Relaxed structures from a DFT study of Hf(OMe)4 adsorbed on α-cristobalite SiO2(101) with 2.4 OSiMe3 and 2.4 OH per nm²

They can include metastable forms and reference structures, such as a clean host or a free molecule. Learned potentials proposed many of the starting structures, and made any amorphous part.

A slab (C16H60HfO68Si36), relaxed in r2SCAN+rVV10 with the first 40 atoms held:
181
Lattice="12.8567 0 0 -2.0524 12.6918 0 0 0 36" pbc="T T F"
H 7.08 2.814 5
H 3.353 5.987 5
H -0.375 9.16 5
H 8.755 12.333 5
H 1.73 0.184 5.474
H 10.859 3.357 5.474
H 7.132 6.53 5.474
H 3.405 9.703 5.474
O 5.86 1.102 6.332
O 2.133 4.275 6.332
O 11.262 7.448 6.332
O 7.535 10.621 6.332
Si 6.589 2.542 6.355
Si 2.862 5.715 6.355
Si -0.866 8.888 6.355
Si 8.264 12.061 6.355
Si 2.254 0.294 6.843
O 9.267 0.518 6.773
Si 11.383 3.467 6.843
O 5.539 3.691 6.773
Si 7.656 6.64 6.843
O 1.812 6.864 6.773
Si 3.929 9.813 6.843
O 10.941 10.037 6.773
O 0 2.816 6.898
O 9.129 5.989 6.898
O 5.402 9.162 6.898
O 1.675 12.335 6.898
Si 5.232 0.017 7.345
O 2.383 1.84 7.29
Si 1.505 3.19 7.345
O 11.512 5.013 7.29
Si 10.634 6.363 7.345
O 7.785 8.186 7.29
Si 6.907 9.536 7.345
O 4.058 11.358 7.29
O 7.806 2.577 7.414
O 4.078 5.75 7.414
O 0.351 8.923 7.414
O 9.48 12.096 7.414
Si 9.105 1.72 7.842
Si 5.376 4.893 7.842
Si 1.648 8.069 7.835
O 10.409 2.674 7.866
O 6.682 5.844 7.866
O 2.957 9.016 7.865
Si 10.778 11.235 7.851
O -0.775 12.191 7.866
O 5.276 0.657 8.828
O 10.674 6.995 8.832
O 6.96 10.155 8.839
O 1.497 3.778 8.865
O 8.909 1.115 9.321
O 5.163 4.304 9.327
O 1.427 7.486 9.318
O 10.593 10.623 9.335
O 5.906 8.215 10.238
O 2.084 11.428 10.18
Si 4.818 0.198 10.303
O 9.642 5.08 10.276
Si 10.264 6.571 10.334
Si 6.519 9.707 10.325
O 0.435 1.938 10.401
Si 1.107 3.403 10.396
O 3.647 6.942 10.632
O 11.085 0.565 10.748
O 7.381 3.792 10.672
Si 9.588 1.157 10.786
Si 5.868 4.333 10.779
Si 2.159 7.548 10.751
O -0.103 10.071 10.792
Si -1.605 10.67 10.813
O 3.716 1.217 10.893
O 9.146 7.59 10.904
O 5.384 10.713 10.882
O 0.053 4.457 11.022
O 6.084 0.213 11.3
O 2.43 3.451 11.329
Si 8.857 4.073 11.273
O 11.548 6.659 11.303
Si 5.111 7.232 11.25
O 2.256 9.062 11.324
O 7.766 9.773 11.344
Si 1.402 10.433 11.264
Si 12.55 0.879 11.372
O 9.637 2.667 11.363
O 5.91 5.836 11.387
O -1.516 12.185 11.364
O 8.687 0.228 11.747
Si 3.651 2.527 11.841
O 5.026 3.372 11.757
O 1.304 6.66 11.774
O 10.346 9.782 11.813
Si 5.288 12.031 11.815
Si -0.066 5.81 11.897
Si 9.005 8.88 11.876
O 5.03 7.858 12.745
O 8.804 4.674 12.78
O 1.469 11.085 12.751
H 1.202 12.005 12.848
O 12.47 1.49 12.859
H 8.403 5.54 12.902
H 4.651 8.736 12.855
H 0.112 8.666 13.333
O 5.08 11.588 13.348
O 3.447 2.036 13.363
O 8.74 8.377 13.371
O -0.276 5.573 13.478
H 7.616 2.003 13.603
H 12.475 0.916 13.651
H 5.917 1.658 13.924
H 11.321 8.385 13.887
H 4.115 5.056 14.01
H -1.294 11.187 14.077
H 2.466 6.913 14.207
C -0.488 8.337 14.184
H 9.787 0.045 14.29
C 6.924 1.577 14.335
H 9.954 2.486 14.276
H 1.128 3.898 14.263
H -0.273 12.626 14.296
H 5.447 4.033 14.545
H 6.328 9.764 14.502
H 11.001 3.881 14.551
Si 0.05 6.642 14.724
Si 5.326 12.504 14.719
Si 3.31 2.838 14.823
C 4.422 4.335 14.771
C -0.996 11.964 14.786
H 0.957 2.292 14.925
H 7.377 5.968 14.93
C 1.512 3.227 15.031
C 10.342 3.163 15.042
H 5.8 8.178 15.049
Si 8.265 8.271 14.952
H -0.326 9.062 14.985
H 9.137 5.936 15.073
C 1.871 6.735 15.105
O 12.786 0.019 15.195
H 6.982 2.202 15.23
C 6.551 8.954 15.197
C 7.133 12.476 15.166
C 8.237 6.463 15.391
H 9.501 3.695 15.495
H 2.249 5.839 15.594
H 9.608 10.242 15.642
H -0.504 11.483 15.638
H 7.481 11.52 15.554
H 4.427 4.857 15.732
H 3.211 11.732 15.716
H 2.04 7.579 15.781
H 9.357 0.547 15.931
O 11.044 2.446 16.029
H 1.287 3.649 16.012
C 9.471 9.221 16.01
C 4.255 11.743 16.035
H 4.881 1.399 16.112
H 10.919 6.137 16.149
H 10.451 8.745 16.051
H 3.222 0.795 16.23
C 3.837 1.696 16.192
C -0.855 6.051 16.24
H 6.451 9.341 16.214
H 4.557 10.71 16.218
H -0.626 5.005 16.458
H 8.138 6.332 16.473
Hf 12.062 1.001 16.742
H 9.093 9.288 17.034
H 4.316 12.287 16.98
H 3.71 2.213 17.147
H -0.547 6.649 17.103
O 0.634 1.64 17.851
H 7.569 11.031 17.924
O 8.952 12.55 17.868
H 1.688 3.324 18.385
C 7.869 11.926 18.481
H 7.003 12.596 18.533
C 1.344 2.369 18.802
H 2.222 1.806 19.134
H 8.13 11.622 19.5
H 0.722 2.583 19.676

A slab (C16H60HfO68Si36), relaxed in r2SCAN+rVV10 with the first 40 atoms held:
181
Lattice="12.8567 0 0 -2.0524 12.6918 0 0 0 36" pbc="T T F"
H 7.08 2.814 5
H 3.353 5.987 5
H -0.375 9.16 5
H 8.755 12.333 5
H 1.73 0.184 5.474
H 10.859 3.357 5.474
H 7.132 6.53 5.474
H 3.405 9.703 5.474
O 5.86 1.102 6.332
O 2.133 4.275 6.332
O 11.262 7.448 6.332
O 7.535 10.621 6.332
Si 6.589 2.542 6.355
Si 2.862 5.715 6.355
Si -0.866 8.888 6.355
Si 8.264 12.061 6.355
Si 2.254 0.294 6.843
O 9.267 0.518 6.773
Si 11.383 3.467 6.843
O 5.539 3.691 6.773
Si 7.656 6.64 6.843
O 1.812 6.864 6.773
Si 3.929 9.813 6.843
O 10.941 10.037 6.773
O 0 2.816 6.898
O 9.129 5.989 6.898
O 5.402 9.162 6.898
O 1.675 12.335 6.898
Si 5.232 0.017 7.345
O 2.383 1.84 7.29
Si 1.505 3.19 7.345
O 11.512 5.013 7.29
Si 10.634 6.363 7.345
O 7.785 8.186 7.29
Si 6.907 9.536 7.345
O 4.058 11.358 7.29
O 7.806 2.577 7.414
O 4.078 5.75 7.414
O 0.351 8.923 7.414
O 9.48 12.096 7.414
Si 9.103 1.723 7.837
Si 1.648 8.066 7.838
Si 10.778 11.238 7.844
O 10.412 2.669 7.865
Si 5.376 4.889 7.853
O 6.68 5.845 7.865
O 2.955 9.017 7.867
O -0.773 12.19 7.866
O 5.265 0.65 8.832
O 1.558 3.806 8.841
O 10.691 6.983 8.835
O 6.912 10.143 8.858
O 8.881 1.138 9.319
O 5.192 4.288 9.342
O 1.424 7.465 9.315
O 10.575 10.641 9.327
O 0.518 1.858 10.242
O 9.583 5.049 10.211
Si 4.87 0.208 10.332
Si 1.131 3.351 10.329
Si 10.25 6.519 10.315
O 5.872 8.244 10.315
O 2.191 11.409 10.259
Si 6.53 9.718 10.375
O 11.111 0.598 10.62
O 3.631 6.913 10.664
O -0.067 10.122 10.686
Si 9.614 1.179 10.754
O 7.357 3.751 10.787
Si 5.849 4.327 10.822
Si 2.13 7.491 10.762
Si -1.582 10.665 10.783
O 3.762 1.216 10.936
O 0.002 4.355 10.9
O 9.14 7.54 10.885
O 5.448 10.724 11.042
Si 12.573 0.877 11.25
O 6.173 0.271 11.276
O 2.386 3.411 11.338
Si 8.862 4.073 11.288
O 11.516 6.552 11.313
Si 5.087 7.225 11.298
O 7.837 9.755 11.326
Si 1.416 10.403 11.264
O 9.681 2.68 11.359
O 5.915 5.843 11.386
O 2.212 8.999 11.352
O -1.543 12.169 11.387
O 1.262 6.562 11.747
O 8.78 0.241 11.752
O 4.96 3.416 11.813
Si -0.088 5.673 11.835
Si 9.068 8.84 11.842
O 10.431 9.705 11.76
Si 3.617 2.519 11.891
Si 5.347 12.105 11.884
O 12.488 1.494 12.745
O 8.919 4.714 12.778
O 4.986 7.801 12.811
O 1.402 10.992 12.775
H 12.118 2.375 12.865
H 8.604 5.615 12.909
H 0.991 11.848 12.929
H 4.546 8.645 12.955
H 7.538 2.252 13.344
O 3.346 2.039 13.391
O -0.28 5.229 13.367
O 8.863 8.332 13.353
O 5.118 11.856 13.459
H 0.197 8.328 13.703
H 5.887 1.959 13.884
H 11.355 7.954 13.999
H 6.816 6.353 14.113
H 9.514 11.305 14.14
H 9.89 0.506 14.235
C 6.932 1.916 14.189
H 5.754 4.944 14.243
H 2.581 8.646 14.225
H 6.539 10.174 14.212
H 2.396 6.265 14.401
C -0.497 7.876 14.418
H 0.915 3.374 14.508
H 3.556 10.119 14.468
Si 7.471 0.221 14.728
H 10.818 10.256 14.694
C 6.4 5.62 14.815
Si -0.042 6.104 14.771
H 6.298 8.546 14.821
Si 8.668 9.066 14.842
H -0.145 12.269 14.779
C 9.787 10.558 14.889
Si 2.837 1.86 14.957
H 7.079 2.642 14.991
C 2.947 9.359 14.972
C 6.865 9.468 14.977
C 9.288 0.306 15.124
H 0.372 1.797 15.072
H 1.6 12.18 15.069
C 1.133 2.566 15.206
H 7.221 5.032 15.239
C 2.743 0.035 15.318
C 1.754 6.036 15.257
H -0.457 8.479 15.329
H 2.075 9.864 15.4
H 7.609 12.087 15.591
H 2.059 5.072 15.663
H 10.67 5.322 15.694
H 9.455 1.13 15.825
H 4.188 3.763 15.826
O 5.682 6.262 15.822
H 9.759 11.047 15.866
C 11.706 5.321 16.041
H 1.947 6.794 16.022
H 8.588 6.91 16.049
O 3.682 8.711 15.965
H 6.604 9.875 15.955
H 5.02 2.232 16.103
C 4.042 2.713 16.092
H 3.414 12.346 16.104
H 1.047 2.962 16.221
H 11.997 4.284 16.214
H 10.19 7.647 16.207
C 9.121 7.855 16.173
C 4.497 12.287 16.218
H 4.748 11.245 16.431
H 0.494 12.574 16.384
H 11.742 5.847 16.998
Hf 4.741 7.472 16.976
H 6.822 0.191 17.093
H 3.648 2.685 17.112
H 8.824 8.263 17.143
O 3.586 6.454 18.123
O 5.968 8.462 18.081
H 1.772 5.49 18.184
H 7.209 10.097 18.209
C 2.703 5.587 18.756
C 6.726 9.341 18.844
H 3.144 4.59 18.86
H 7.511 8.805 19.389
H 6.101 9.866 19.574
H 2.452 5.955 19.756

A slab (C16H60HfO68Si36), relaxed in r2SCAN+rVV10 with the first 40 atoms held:
181
Lattice="12.8567 0 0 -2.0524 12.6918 0 0 0 36" pbc="T T F"
H 7.08 2.814 5
H 3.353 5.987 5
H -0.375 9.16 5
H 8.755 12.333 5
H 1.73 0.184 5.474
H 10.859 3.357 5.474
H 7.132 6.53 5.474
H 3.405 9.703 5.474
O 5.86 1.102 6.332
O 2.133 4.275 6.332
O 11.262 7.448 6.332
O 7.535 10.621 6.332
Si 6.589 2.542 6.355
Si 2.862 5.715 6.355
Si -0.866 8.888 6.355
Si 8.264 12.061 6.355
Si 2.254 0.294 6.843
O 9.267 0.518 6.773
Si 11.383 3.467 6.843
O 5.539 3.691 6.773
Si 7.656 6.64 6.843
O 1.812 6.864 6.773
Si 3.929 9.813 6.843
O 10.941 10.037 6.773
O 0 2.816 6.898
O 9.129 5.989 6.898
O 5.402 9.162 6.898
O 1.675 12.335 6.898
Si 5.232 0.017 7.345
O 2.383 1.84 7.29
Si 1.505 3.19 7.345
O 11.512 5.013 7.29
Si 10.634 6.363 7.345
O 7.785 8.186 7.29
Si 6.907 9.536 7.345
O 4.058 11.358 7.29
O 7.806 2.577 7.414
O 4.078 5.75 7.414
O 0.351 8.923 7.414
O 9.48 12.096 7.414
Si 9.103 1.724 7.832
Si 5.376 4.892 7.844
Si 1.647 8.066 7.842
O 10.411 2.67 7.866
O 6.682 5.844 7.865
O 2.956 9.014 7.866
Si 10.78 11.235 7.854
O -0.774 12.191 7.865
O 5.247 0.614 8.843
O 1.559 3.813 8.839
O 10.683 6.991 8.838
O 6.931 10.168 8.842
O 8.867 1.138 9.309
O 5.178 4.301 9.332
O 1.421 7.469 9.322
O 10.605 10.634 9.345
O 9.628 5.043 10.206
O 5.839 8.232 10.187
O 0.55 1.872 10.263
Si 1.16 3.367 10.338
Si 10.262 6.527 10.326
Si 6.491 9.705 10.327
Si 4.843 0.2 10.354
O 2.141 11.414 10.35
O 11.118 0.623 10.581
Si 9.612 1.165 10.735
O 7.376 3.778 10.717
O 3.618 6.908 10.677
Si 5.868 4.344 10.79
Si 2.123 7.511 10.774
Si -1.623 10.671 10.837
O 3.767 1.257 10.914
O 0.031 4.367 10.922
O 9.147 7.531 10.925
O -0.113 10.104 10.856
O 5.392 10.704 10.972
Si 12.564 0.904 11.249
Si 5.097 7.238 11.23
O 6.169 0.276 11.271
O 2.427 3.452 11.33
Si 8.873 4.064 11.253
O 11.533 6.559 11.32
O 7.755 9.711 11.327
O 9.669 2.663 11.355
O 5.937 5.864 11.361
O 2.211 9.013 11.361
Si 1.387 10.418 11.387
O -1.589 12.182 11.414
O 8.785 0.194 11.709
O 5.01 3.433 11.795
O 1.268 6.586 11.778
O 10.332 9.74 11.802
Si 5.336 12.078 11.834
Si 3.657 2.547 11.876
Si -0.072 5.685 11.855
Si 8.994 8.836 11.875
O 12.434 1.546 12.734
O 8.9 4.708 12.744
O 5.074 7.902 12.714
H 12.085 2.439 12.813
H 4.615 8.745 12.791
H 8.373 5.5 12.89
O 1.453 11.057 12.859
H 7.564 2.206 13.289
O 3.419 2.096 13.394
O -0.267 5.224 13.384
O 8.746 8.367 13.388
O 5.143 11.787 13.405
H 0.726 11.113 13.509
H 11.083 7.943 13.734
H 5.963 1.869 13.944
H 3.159 5.17 13.895
H 6.555 6.262 13.939
H -0.034 8.231 13.855
H 2.579 8.31 13.985
H -1.713 12.369 14.116
C 7.029 1.849 14.171
H 6.196 9.783 14.208
H 4.774 4.591 14.314
H 10.72 10.653 14.273
H 7.91 12.067 14.303
H 9.88 1.124 14.439
C -0.904 7.812 14.374
H 3.676 9.639 14.432
Si 7.613 0.144 14.642
H 0.694 3.273 14.562
C 3.732 4.614 14.643
C 9.478 0.192 14.844
Si 3.13 2.86 14.841
Si -0.548 6.038 14.812
C 7.161 6.437 14.83
Si 7.957 8.122 14.825
C 3.072 8.813 14.823
C -1.648 11.498 14.768
H 7.877 5.621 14.949
H 7.227 2.569 14.972
H 10.041 5.059 15.01
O -0.286 11.19 15.03
H 1.042 1.62 15.064
C 6.698 9.45 15.114
C 1.319 2.666 15.216
H 3.733 8.093 15.316
H -1.072 8.396 15.281
H 1.797 6.522 15.419
C 10.942 5.069 15.624
H 3.69 5.171 15.581
H 7.171 10.319 15.574
H 11.281 4.033 15.721
H 6.476 6.381 15.682
O 2.125 9.308 15.722
H 10.672 11.723 15.697
H 5.935 9.086 15.805
H 9.778 0.127 15.893
C 0.94 6.078 15.924
H 3.615 12.141 15.986
H 5.147 2.104 16.111
C 4.065 2.022 16.209
H 9.903 7.435 16.234
C 9.164 8.233 16.236
H 9.694 9.188 16.245
C 4.691 12.213 16.162
H 3.799 0.965 16.277
H 1.092 2.922 16.253
H 1.232 5.102 16.307
Hf 0.707 10.324 16.488
H 5.049 11.226 16.459
H 10.69 5.424 16.625
H 0.705 6.724 16.776
H 6.894 0.203 17.003
H 3.778 2.489 17.157
H 8.599 8.16 17.171
O -0.465 9.235 17.544
O 1.439 11.656 17.66
H 11.629 7.396 18.056
H 4.56 0.501 18.496
C -1.039 8.384 18.489
C 2.207 12.164 18.712
H 10.863 8.789 18.835
H 3.113 11.567 18.858
H -0.378 8.26 19.353
H 1.63 12.157 19.642

A slab (C16H60HfO68Si36), relaxed in r2SCAN+rVV10 with the first 40 atoms held:
181
Lattice="12.8567 0 0 -2.0524 12.6918 0 0 0 36" pbc="T T F"
H 7.08 2.814 5
H 3.353 5.987 5
H -0.375 9.16 5
H 8.755 12.333 5
H 1.73 0.184 5.474
H 10.859 3.357 5.474
H 7.132 6.53 5.474
H 3.405 9.703 5.474
O 5.86 1.102 6.332
O 2.133 4.275 6.332
O 11.262 7.448 6.332
O 7.535 10.621 6.332
Si 6.589 2.542 6.355
Si 2.862 5.715 6.355
Si -0.866 8.888 6.355
Si 8.264 12.061 6.355
Si 2.254 0.294 6.843
O 9.267 0.518 6.773
Si 11.383 3.467 6.843
O 5.539 3.691 6.773
Si 7.656 6.64 6.843
O 1.812 6.864 6.773
Si 3.929 9.813 6.843
O 10.941 10.037 6.773
O 0 2.816 6.898
O 9.129 5.989 6.898
O 5.402 9.162 6.898
O 1.675 12.335 6.898
Si 5.232 0.017 7.345
O 2.383 1.84 7.29
Si 1.505 3.19 7.345
O 11.512 5.013 7.29
Si 10.634 6.363 7.345
O 7.785 8.186 7.29
Si 6.907 9.536 7.345
O 4.058 11.358 7.29
O 7.806 2.577 7.414
O 4.078 5.75 7.414
O 0.351 8.923 7.414
O 9.48 12.096 7.414
Si 9.104 1.724 7.833
Si 1.647 8.068 7.841
O 10.412 2.671 7.866
Si 5.376 4.891 7.85
O 6.681 5.844 7.866
O 2.957 9.015 7.867
Si 10.778 11.236 7.852
O -0.773 12.189 7.866
O 5.285 0.634 8.834
O 1.548 3.808 8.84
O 10.683 6.987 8.835
O 6.925 10.144 8.855
O 8.877 1.129 9.307
O 5.181 4.302 9.342
O 1.417 7.486 9.325
O 10.578 10.643 9.341
O 9.539 5.09 10.217
O 2.073 11.437 10.24
Si 4.807 0.211 10.315
O 0.447 1.907 10.26
Si 1.094 3.386 10.331
Si 10.214 6.558 10.318
O 5.813 8.25 10.262
Si 6.476 9.723 10.352
O 11.071 0.579 10.676
O 3.587 6.927 10.712
Si 9.58 1.182 10.755
O 3.71 1.274 10.83
O 7.332 3.765 10.802
Si 5.827 4.344 10.824
Si 2.095 7.534 10.786
O -0.135 10.098 10.804
Si -1.638 10.686 10.826
O -0.014 4.424 10.881
O 9.116 7.607 10.861
O 5.376 10.75 10.953
O 6.061 0.246 11.327
Si 12.537 0.904 11.277
O 9.674 2.696 11.324
O 2.347 3.444 11.346
Si 8.845 4.082 11.28
O 11.467 6.585 11.332
Si 5.062 7.245 11.286
Si 1.364 10.439 11.306
O 5.891 5.863 11.393
O 2.191 9.047 11.364
O 7.725 9.75 11.375
O -1.559 12.205 11.386
O 8.684 0.28 11.731
Si 3.588 2.531 11.84
O 4.929 3.435 11.807
Si -0.124 5.719 11.846
O 1.21 6.631 11.779
O 10.312 9.785 11.81
Si 8.983 8.865 11.874
Si 5.281 12.094 11.856
O 12.472 1.521 12.774
O 8.922 4.693 12.781
O 5.017 7.868 12.787
O 1.413 11.069 12.801
H 12.134 2.414 12.897
H 4.558 8.706 12.901
H 1.093 11.969 12.93
H 8.419 5.49 12.972
O 3.332 1.951 13.313
H 7.464 2.224 13.449
O -0.307 5.238 13.367
O 8.78 8.317 13.366
O 5.125 11.769 13.425
H 11.164 7.968 13.763
H 0.037 8.328 13.796
H 5.894 1.738 14.082
H 6.594 6.236 14.055
H 2.451 8.682 14.099
H 6.267 9.73 14.158
H 7.944 12.096 14.188
H 9.862 1.148 14.337
C 6.96 1.777 14.31
H 11.038 10.67 14.268
H -0.955 12.218 14.256
C -0.785 7.873 14.358
H 3.73 4.78 14.482
H 3.632 9.943 14.512
H 0.85 3.384 14.552
Si 7.648 0.086 14.681
C 9.517 0.201 14.76
Si -0.367 6.113 14.793
Si 8.037 8.116 14.837
Si 3.105 2.417 14.896
H 2.078 6.386 14.911
C 7.25 6.426 14.909
C 3 9.148 14.924
C -1.502 11.513 14.893
H 5.129 3.829 14.973
H 7.972 5.612 15
H 0.758 1.694 15.052
C 6.768 9.441 15.079
H 7.108 2.455 15.156
C 1.288 2.633 15.211
C 4.066 3.991 15.16
H 10.254 5.2 15.323
H -0.928 8.461 15.267
H 10.463 12.028 15.266
H 3.601 0.066 15.425
H 3.643 8.388 15.381
H 7.243 10.329 15.497
C 1.295 6.131 15.627
H 9.881 0.143 15.789
C 11.227 5.208 15.818
H 6.615 6.383 15.799
H 6.004 9.109 15.785
C 3.735 1.019 15.949
H 11.547 4.168 15.926
O 2.119 9.676 15.865
O -0.706 11.075 15.954
H 1.558 5.185 16.096
H 3.848 11.76 16.135
H 4.792 1.119 16.191
H 1.121 2.943 16.246
H 3.953 4.367 16.18
H 10.028 7.507 16.226
C 9.276 8.293 16.213
H 9.792 9.255 16.172
C 4.88 12.096 16.26
H 1.291 6.909 16.396
H 5.458 11.256 16.644
H 11.111 5.628 16.819
H 3.177 0.954 16.885
H 6.939 0.186 17.025
Hf 0.658 10.197 16.984
H 8.734 8.251 17.164
O -0.09 8.62 17.799
O 1.292 11.349 18.383
H -0.125 6.705 18.534
H 11.183 7.573 18.578
C -0.59 7.684 18.7
H 2.948 12.506 18.764
C 1.99 12.222 19.213
H 3.463 0.443 19.39
H -0.389 7.985 19.734
H 2.189 11.752 20.181
